Relaxed surfaces of YGe3 (Cmcm)

Miller indices refer to the conventional cell with roughly a = 4.0 Å, b = 20.6 Å, c = 3.9 Å. A slab's termination, or an adsorbate's site, needn't be the most stable one. Unless it was free, the lattice is the bulk crystal's, which may come from another functional.

A (131) slab (24 Ge and 8 Y atoms), relaxed in r2SCAN+rVV10:
32
Lattice="5.5758 0 0 1.2712 11.3204 0 0 0 23.9971" pbc="T T F"
Ge 3.572 10.711 7.672
Ge 0.979 2.925 7.848
Ge 3.51 2.932 7.81
Y 5.025 0.367 8.147
Y 4.898 7.985 8.184
Ge 2.101 8.903 8.348
Ge 3.672 5.282 8.573
Ge 0.726 5.272 8.669
Ge 3.579 1.948 10.235
Ge 0.878 1.917 10.271
Ge 6.34 9.751 10.362
Y 2.22 6.891 10.626
Y 3.525 10.643 10.702
Ge 3.715 4.322 11.014
Ge 0.81 4.265 11.068
Ge 4.996 7.76 11.061
Ge 0.952 0.881 12.929
Ge 3.613 8.706 12.936
Ge 3.624 0.824 12.983
Y 5.084 5.824 13.295
Y 6.39 9.576 13.371
Ge 2.269 6.716 13.635
Ge 0.884 3.229 13.726
Ge 3.759 3.198 13.762
Ge 2.307 11.194 15.328
Ge 4.937 11.185 15.424
Ge 0.932 7.564 15.65
Y 3.711 8.482 15.813
Y 2.314 4.78 15.85
Ge 0.784 2.222 16.149
Ge 3.828 2.214 16.187
Ge 5.038 5.756 16.325

A (021) slab (18 Ge and 6 Y atoms), relaxed in r2SCAN+rVV10:
24
Lattice="4.0002 0 0 2.0001 11.2146 0 0 0 25.2494" pbc="T T F"
Ge 2 8.55 7.749
Ge 2 2.21 7.795
Y 4 10.575 8.599
Ge 2 4.464 8.691
Y 4 6.718 9.162
Ge 4 1.414 9.433
Ge 4 3.76 10.211
Ge 2 8.957 10.175
Ge 2 0.784 11.323
Ge 2 6.789 11.415
Ge 2 3.056 12.234
Y 4 9.187 12.338
Y 4 5.17 12.912
Ge 4 0.086 13.015
Ge 2 7.567 13.834
Ge 4 2.358 13.926
Ge 4 10.596 15.038
Ge 2 5.4 15.074
Ge 2 1.728 15.816
Y 4 7.638 16.088
Ge 2 9.893 16.558
Y 4 3.781 16.65
Ge 4 0.933 17.454
Ge 2 5.806 17.501

A (041) slab (24 Ge and 8 Y atoms), relaxed in r2SCAN+rVV10:
32
Lattice="4.0002 0 0 2.0001 13.078 0 0 0 27.8688" pbc="T T F"
Ge 2.001 4.152 8.021
Ge 2 11.364 8.864
Y 4.001 2.147 8.963
Ge 4.001 12.968 9.18
Ge 4.001 8.827 9.256
Y 4.001 5.895 9.414
Ge 2 3.97 10.497
Ge 2.001 7.735 10.735
Ge 3.999 10.741 10.824
Ge 2 1.567 11.152
Y 2 12.621 12.047
Ge 4.001 6.542 12.392
Ge 2 9.56 12.414
Y 4.001 3.562 12.617
Ge 2 1.612 13.668
Ge 4 8.502 13.882
Ge 2 5.35 13.987
Ge 4 12.24 14.201
Y 2 10.29 15.252
Ge 4 4.292 15.455
Ge 2 7.31 15.477
Y 4 1.231 15.822
Ge 4 12.285 16.717
Ge 2.001 3.111 17.045
Ge 4 6.117 17.134
Ge 4 9.881 17.372
Y 1.999 7.957 18.455
Ge 1.999 5.025 18.613
Ge 1.999 0.884 18.688
Y 2 11.705 18.906
Ge 4 2.488 19.005
Ge 4 9.7 19.848

A (130) slab (18 Ge and 6 Y atoms), relaxed in r2SCAN+rVV10:
24
Lattice="3.8844 0 0 0 12.1113 0 0 0 25.2317" pbc="T T F"
Ge 2.913 8.692 7.847
Y 2.913 11.497 8.434
Ge 2.913 2.536 8.529
Ge 2.913 6.585 9.097
Ge 0.971 1.287 9.456
Ge 0.971 9.581 9.464
Y 0.971 4.427 9.942
Ge 0.971 7.405 10.631
Ge 2.913 10.604 11.201
Y 2.913 1.462 11.713
Ge 2.913 4.657 12.194
Ge 2.913 8.471 12.42
Ge 0.971 11.567 12.811
Ge 0.971 3.27 13.038
Y 0.971 6.465 13.518
Ge 0.971 9.435 14.031
Ge 2.913 0.522 14.6
Y 2.913 3.5 15.289
Ge 2.913 6.641 15.776
Ge 2.913 10.457 15.767
Ge 0.971 1.342 16.135
Ge 0.971 5.391 16.703
Y 0.971 8.541 16.798
Ge 0.971 11.346 17.385

A (150) slab (24 Ge and 8 Y atoms), relaxed in r2SCAN+rVV10:
32
Lattice="3.8844 0 0 0 14.5151 0 0 0 26.6768" pbc="T T F"
Ge 2.913 5.887 8.185
Ge 0.971 11.752 8.737
Y 2.913 2.78 8.911
Ge 2.913 14.414 8.891
Ge 2.913 10.174 9.144
Y 0.971 7.928 9.302
Ge 0.971 4.871 9.39
Ge 0.971 1.106 10.308
Ge 2.913 12.675 10.633
Ge 2.913 8.769 11.42
Y 2.913 5.576 11.556
Ge 2.913 2.596 11.782
Y 0.971 10.924 12.054
Ge 0.971 13.982 12.161
Ge 0.971 7.571 12.491
Ge 0.971 3.967 13.204
Ge 2.913 0.81 13.473
Ge 2.913 11.721 14.186
Ge 2.913 5.31 14.516
Y 2.913 8.368 14.623
Ge 0.971 2.181 14.895
Y 0.971 13.716 15.121
Ge 0.971 10.523 15.257
Ge 0.971 6.617 16.044
Ge 2.913 3.671 16.369
Ge 2.913 14.421 17.287
Y 2.913 11.364 17.375
Ge 0.971 9.118 17.533
Y 0.971 1.997 17.766
Ge 0.971 4.877 17.786
Ge 2.913 7.54 17.94
Ge 0.971 13.404 18.492

A (111) slab (24 Ge and 8 Y atoms), relaxed in r2SCAN+rVV10:
32
Lattice="5.5758 0 0 -1.4349 10.6123 0 0 0 25.4308" pbc="T T F"
Ge 2.21 9.711 7.7
Y -0.608 8.704 7.763
Ge 0.947 3.726 8.599
Ge 3.516 3.735 8.557
Ge 0.75 6.203 8.829
Ge 3.659 6.209 8.759
Ge 2.195 0.373 9.187
Y 4.981 1.286 9.451
Y 2.214 8.267 10.383
Ge -0.556 9.23 10.573
Ge 3.595 3.38 11.146
Ge 0.877 3.331 11.192
Ge 0.813 5.81 11.419
Ge 3.692 5.861 11.367
Ge 3.617 10.589 12.116
Y 2.276 0.923 12.198
Y -0.514 7.86 13.233
Ge 2.287 8.806 13.315
Ge 0.949 2.973 14.012
Ge 3.646 2.922 14.064
Ge 0.885 5.452 14.239
Ge 3.743 5.403 14.285
Ge 0.883 10.165 14.858
Y 5.124 0.516 15.047
Y 2.357 7.497 15.979
Ge -0.433 8.41 16.244
Ge 1.012 2.58 16.601
Ge 3.679 2.574 16.672
Ge 0.816 5.057 16.832
Ge 3.822 5.048 16.874
Y 2.37 0.079 17.668
Ge 3.693 9.684 17.731

A (101) slab (48 Ge and 16 Y atoms), relaxed in r2SCAN+rVV10:
64
Lattice="5.5758 0 0 0 21.0409 0 0 0 25.0535" pbc="T T F"
Ge 0.773 14.468 7.511
Ge 3.56 17.094 7.511
Ge 3.496 0.698 7.574
Ge 0.708 9.822 7.574
Y 0.752 1.637 7.747
Y 3.54 8.883 7.747
Ge 3.27 14.634 7.875
Ge 0.482 16.927 7.875
Ge 2.14 11.315 8.864
Ge 4.928 20.246 8.864
Ge 2.035 4.044 8.954
Ge 4.823 6.477 8.954
Y 4.929 12.271 8.985
Y 2.141 19.29 8.985
Ge 5.045 4.014 9.281
Ge 2.257 6.507 9.281
Ge 0.972 14.571 10.074
Ge 3.76 16.991 10.074
Y 3.462 1.757 10.416
Y 0.675 8.763 10.416
Ge 0.656 0.756 10.47
Ge 3.444 9.765 10.47
Ge 3.594 14.514 10.522
Ge 0.806 17.048 10.522
Ge 1.767 3.978 11.523
Ge 4.555 6.543 11.523
Ge 4.853 11.326 11.801
Y 2.061 12.281 11.772
Y 4.849 19.28 11.772
Ge 2.065 20.236 11.801
Ge 4.691 4.077 11.907
Ge 1.903 6.443 11.907
Ge 3.509 14.597 13.146
Ge 0.721 16.964 13.146
Ge 3.347 0.805 13.252
Y 0.563 1.761 13.282
Y 3.351 8.76 13.282
Ge 0.559 9.715 13.252
Ge 0.857 14.498 13.531
Ge 3.645 17.063 13.531
Ge 4.606 3.993 14.532
Ge 1.818 6.527 14.532
Ge 1.969 11.276 14.584
Y 4.738 12.278 14.638
Y 1.95 19.284 14.638
Ge 4.756 20.285 14.584
Ge 1.652 4.05 14.98
Ge 4.44 6.47 14.98
Ge 3.155 14.534 15.772
Ge 0.367 17.027 15.772
Y 3.271 1.75 16.069
Y 0.483 8.77 16.069
Ge 0.589 14.564 16.099
Ge 3.377 16.997 16.099
Ge 0.484 0.795 16.19
Ge 3.272 9.726 16.19
Ge 4.93 4.113 17.179
Ge 2.142 6.407 17.179
Y 1.872 12.158 17.307
Y 4.66 19.403 17.307
Ge 1.852 3.947 17.542
Ge 4.64 6.573 17.542
Ge 4.704 11.219 17.48
Ge 1.916 20.343 17.48

A (010) slab (48 Ge and 16 Y atoms), relaxed in r2SCAN+rVV10:
64
Lattice="7.7688 0 0 3.8844 8.0003 0 0 0 33.9169" pbc="T T F"
Ge 1.09 0.328 7.098
Ge 4.975 0.328 7.098
Ge 4.975 3.67 7.1
Ge 8.859 3.67 7.1
Ge 3.032 2 7.933
Ge 6.917 2 7.933
Ge 4.975 6 8.382
Ge 8.859 6 8.382
Y 3.032 4.055 9.956
Y 6.917 4.055 9.956
Y 6.917 7.944 9.956
Y 10.801 7.944 9.956
Ge 1.09 1.999 10.76
Ge 4.975 1.999 10.76
Ge 4.975 5.999 10.996
Ge 8.859 5.999 10.996
Ge 3.032 2 12.398
Ge 6.917 2 12.398
Ge 3.032 6 12.563
Ge 6.917 6 12.563
Y 1.09 0.045 13.431
Y 4.975 0.045 13.431
Y 4.975 3.954 13.433
Y 8.859 3.954 13.433
Ge 3.032 0.001 15.711
Ge 6.917 0.001 15.711
Ge 1.09 2.003 15.685
Ge 4.975 2.003 15.685
Ge 3.032 3.997 15.719
Ge 6.917 3.997 15.719
Ge 4.975 5.998 15.665
Ge 8.859 5.998 15.665
Ge 1.09 2.001 18.145
Ge 4.975 2.001 18.145
Ge 4.975 6.005 18.137
Ge 8.859 6.005 18.137
Ge 3.032 -0.001 18.171
Ge 6.917 -0.001 18.171
Ge 3.032 4.004 18.191
Ge 6.917 4.004 18.191
Y 3.032 1.957 20.425
Y 6.917 1.957 20.425
Y 3.032 6.048 20.423
Y 6.917 6.048 20.423
Ge 4.975 4.003 21.293
Ge 8.859 4.003 21.293
Ge 1.09 0.002 21.458
Ge 4.975 0.002 21.458
Ge 3.032 4.004 22.86
Ge 6.917 4.004 22.86
Ge 3.032 0.004 23.096
Ge 6.917 0.004 23.096
Y 1.09 2.059 23.9
Y 4.975 2.059 23.9
Y 4.975 5.948 23.9
Y 8.859 5.948 23.9
Ge 3.032 4.003 25.474
Ge 6.917 4.003 25.474
Ge 1.09 0.002 25.923
Ge 4.975 0.002 25.923
Ge 3.032 1.674 26.757
Ge 6.917 1.674 26.757
Ge 6.917 6.332 26.756
Ge 10.801 6.332 26.756
